Relaxed structures from a DFT study of the aqueous equilibrium [Ti(OH)4(H2O)2] + C9H7NO ⇌ [Ti(C9H6NO)(OH)3(H2O)] + 2 H2O; ligand, in any protonation state: 8-hydroxyquinolinate

They can include metastable forms and fragments. Learned potentials proposed many of the starting structures.

A dissolved species (9 C, 11 H, 1 N, 5 O and 1 Ti atoms, singlet), relaxed in B3LYP-D4 in a continuum of water:
27
pbc="F F F"
Ti -2.264 -0.395 -0.183
O -0.897 -1.511 0.692
C 0.362 -1.11 0.841
C 1.376 -1.851 1.433
C 2.68 -1.304 1.539
C 2.988 -0.04 1.067
C 1.973 0.743 0.453
C 2.154 2.049 -0.073
C 1.084 2.707 -0.649
C -0.176 2.071 -0.711
N -0.374 0.854 -0.228
C 0.667 0.193 0.347
H 1.162 -2.851 1.816
H 3.46 -1.907 2.011
H 3.998 0.366 1.156
H 3.138 2.52 -0.017
H 1.193 3.712 -1.062
H -1.034 2.573 -1.165
O -3.431 -1.84 -0.306
O -2.886 0.468 1.333
O -1.189 -1.224 -2.053
O -2.979 0.785 -1.407
H -3.139 -2.753 -0.163
H -2.762 0.053 2.201
H -1.8 -1.409 -2.784
H -0.73 -2.063 -1.886
H -2.576 1.163 -2.202

A dissolved species (9 C, 9 H, 1 N, 4 O and 1 Ti atoms, singlet), relaxed in B3LYP-D4 in a continuum of water:
24
pbc="F F F"
Ti 0.896 -1.398 -1.958
O 0.123 0.374 -2.068
C -0.328 1.049 -1.002
C -0.886 2.316 -1.034
C -1.324 2.918 0.175
C -1.213 2.281 1.398
C -0.645 0.979 1.46
C -0.471 0.211 2.64
C 0.097 -1.048 2.561
C 0.498 -1.555 1.305
N 0.348 -0.859 0.187
C -0.209 0.38 0.249
H -0.986 2.843 -1.985
H -1.762 3.919 0.128
H -1.556 2.76 2.317
H -0.788 0.623 3.601
H 0.242 -1.659 3.452
H 0.949 -2.547 1.219
O -0.17 -2.876 -1.76
O 2.613 -1.629 -1.351
O 1.175 -1.428 -3.767
H 2.854 -1.693 -0.414
H -0.495 -3.215 -0.912
H 1.037 -0.746 -4.441

A dissolved species (9 C, 11 H, 1 N, 5 O and 1 Ti atoms, singlet), relaxed in B3LYP-D4 in a continuum of water:
27
pbc="F F F"
Ti 1.303 2.522 -0.736
O 1.15 0.584 -1.031
C 0.322 -0.442 -0.989
C -0.069 -1.142 -2.13
C -0.933 -2.257 -2.053
C -1.43 -2.703 -0.844
C -1.072 -2.021 0.347
C -1.535 -2.405 1.632
C -1.159 -1.7 2.76
C -0.314 -0.589 2.615
N 0.126 -0.227 1.416
C -0.205 -0.89 0.266
H 0.319 -0.811 -3.096
H -1.206 -2.773 -2.977
H -2.094 -3.566 -0.782
H -2.198 -3.269 1.715
H -1.507 -1.982 3.754
H 0.014 0.021 3.458
O 2.791 2.641 -1.843
O 1.332 4.34 -0.307
O 1.545 2.03 1.107
O -0.43 2.687 -1.456
H 0.733 0.641 1.344
H 3.037 1.879 -2.39
H 0.732 4.803 0.296
H 1.563 2.749 1.755
H -0.815 1.88 -1.832

A dissolved species (9 C, 9 H, 1 N, 4 O and 1 Ti atoms, singlet), relaxed in B3LYP-D4 in a continuum of water:
24
pbc="F F F"
Ti 0.463 -2.065 -2.368
O 0.766 -0.318 -1.7
C 0.636 0.621 -0.773
C 1.201 1.882 -0.946
C 1.07 2.895 0.028
C 0.373 2.675 1.2
C -0.219 1.408 1.427
C -0.95 1.103 2.605
C -1.511 -0.146 2.79
C -1.345 -1.114 1.789
N -0.663 -0.835 0.684
C -0.085 0.383 0.441
H 1.754 2.073 -1.868
H 1.533 3.866 -0.158
H 0.267 3.453 1.958
H -1.061 1.879 3.366
H -2.075 -0.395 3.689
H -1.756 -2.122 1.863
O 2.099 -2.91 -2.684
O -0.416 -2.855 -1.169
O -0.502 -1.965 -3.966
H -0.568 -1.602 -0.031
H 2.408 -3.652 -2.143
H -1.422 -2.26 -4.035

A dissolved species with 12 outer waters (9 C, 35 H, 1 N, 17 O and 1 Ti atoms, singlet), relaxed in B3LYP-D4 in a continuum of water:
63
pbc="F F F"
Ti -0.119 0.3 -0.18
O 1.545 -0.785 0.182
C 2.753 -0.302 -0.089
C 3.947 -0.987 0.098
C 5.179 -0.363 -0.223
C 5.24 0.924 -0.728
C 4.037 1.651 -0.935
C 3.961 2.972 -1.449
C 2.728 3.575 -1.609
C 1.556 2.867 -1.259
N 1.597 1.636 -0.774
C 2.802 1.026 -0.609
H 3.928 -2.006 0.491
H 6.103 -0.923 -0.064
H 6.196 1.391 -0.972
H 4.881 3.498 -1.715
H 2.64 4.588 -2.004
H 0.569 3.319 -1.379
O -1.215 -1.245 0.079
O -0.209 1.007 1.507
O 0.227 -0.436 -2.222
O -1.249 1.486 -0.971
H -1.367 -1.577 0.993
H 0.23 0.665 2.329
H -0.585 -0.546 -2.772
H 0.762 -1.263 -2.329
H -1.321 1.791 -1.906
O -4.586 0.722 0.517
H -4.257 0.05 -0.128
H -5.371 0.321 0.919
O -3.49 -1.111 -1.259
H -3.94 -1.969 -1.222
H -2.643 -1.226 -0.733
O 1.602 -2.767 -2.42
H 1.551 -3.17 -3.3
H 0.915 -3.233 -1.878
O -1.993 -0.435 4.364
H -2.353 0.243 3.748
H -1.898 -1.234 3.799
O -0.373 -3.679 -0.797
H -0.699 -2.783 -0.52
H -1.118 -4.087 -1.262
O 1.299 -2.303 2.388
H 1.968 -3.001 2.436
H 1.445 -1.827 1.528
O -2.734 1.466 2.435
H -3.376 1.158 1.751
H -1.84 1.346 2.029
O 0.745 0.018 3.851
H 1.031 -0.855 3.505
H -0.175 -0.13 4.172
O -2.154 -0.577 -3.577
H -2.33 -1.22 -4.28
H -2.745 -0.819 -2.818
O -1.611 2.126 -3.623
H -1.836 1.181 -3.785
H -0.764 2.262 -4.076
O -1.407 -2.465 2.572
H -1.773 -3.36 2.511
H -0.423 -2.571 2.569
O -3.059 4.177 2.774
H -3.467 4.29 3.645
H -2.956 3.198 2.671

A dissolved species with 12 outer waters (9 C, 35 H, 1 N, 17 O and 1 Ti atoms, singlet), relaxed in B3LYP-D4 in a continuum of water:
63
pbc="F F F"
Ti -0.177 0.969 0.297
O 0.823 -0.601 1.054
C 2.107 -0.495 1.388
C 2.883 -1.516 1.922
C 4.243 -1.277 2.246
C 4.84 -0.045 2.047
C 4.075 1.022 1.502
C 4.564 2.33 1.248
C 3.722 3.284 0.712
C 2.382 2.946 0.42
N 1.899 1.735 0.649
C 2.712 0.781 1.178
H 2.44 -2.499 2.093
H 4.829 -2.098 2.666
H 5.888 0.124 2.301
H 5.605 2.568 1.481
H 4.072 4.297 0.506
H 1.695 3.678 -0.01
O -1.672 -0.113 -0.103
O -0.779 1.584 1.916
O 0.743 0.256 -1.576
O -0.513 2.515 -0.679
H -1.692 -0.735 -0.865
H -0.835 0.945 2.674
H 0.327 0.672 -2.367
H 0.776 -0.723 -1.746
H -0.562 2.482 -1.658
O 0.706 -2.393 -2.024
H 0.641 -2.827 -1.137
H 1.379 -2.885 -2.549
O -3.936 1.273 -0.624
H -3.126 0.752 -0.381
H -4.682 0.694 -0.405
O -1.153 -0.342 3.817
H -1.782 -0.815 3.22
H -0.37 -0.912 3.854
O -2.007 -1.996 -2.16
H -1.052 -2.212 -2.275
H -2.326 -2.614 -1.467
O -2.873 -1.392 1.904
H -3.761 -1.023 2.03
H -2.461 -0.852 1.172
O -3.312 2.759 1.755
H -2.431 2.336 1.881
H -3.657 2.318 0.951
O 2.582 -3.782 -3.505
H 3.343 -3.24 -3.764
H 2.222 -4.112 -4.344
O -0.707 1.717 -3.352
H -0.517 2.059 -4.238
H -1.592 1.264 -3.4
O -3.062 0.38 -3.216
H -2.743 -0.492 -2.893
H -3.477 0.782 -2.424
O -2.596 -3.483 0.138
H -3.092 -4.296 0.315
H -2.856 -2.84 0.841
O 0.197 -3.23 0.52
H -0.771 -3.365 0.43
H 0.312 -2.293 0.805
O -1.769 4.735 0.37
H -1.252 4.008 -0.051
H -2.416 4.235 0.909
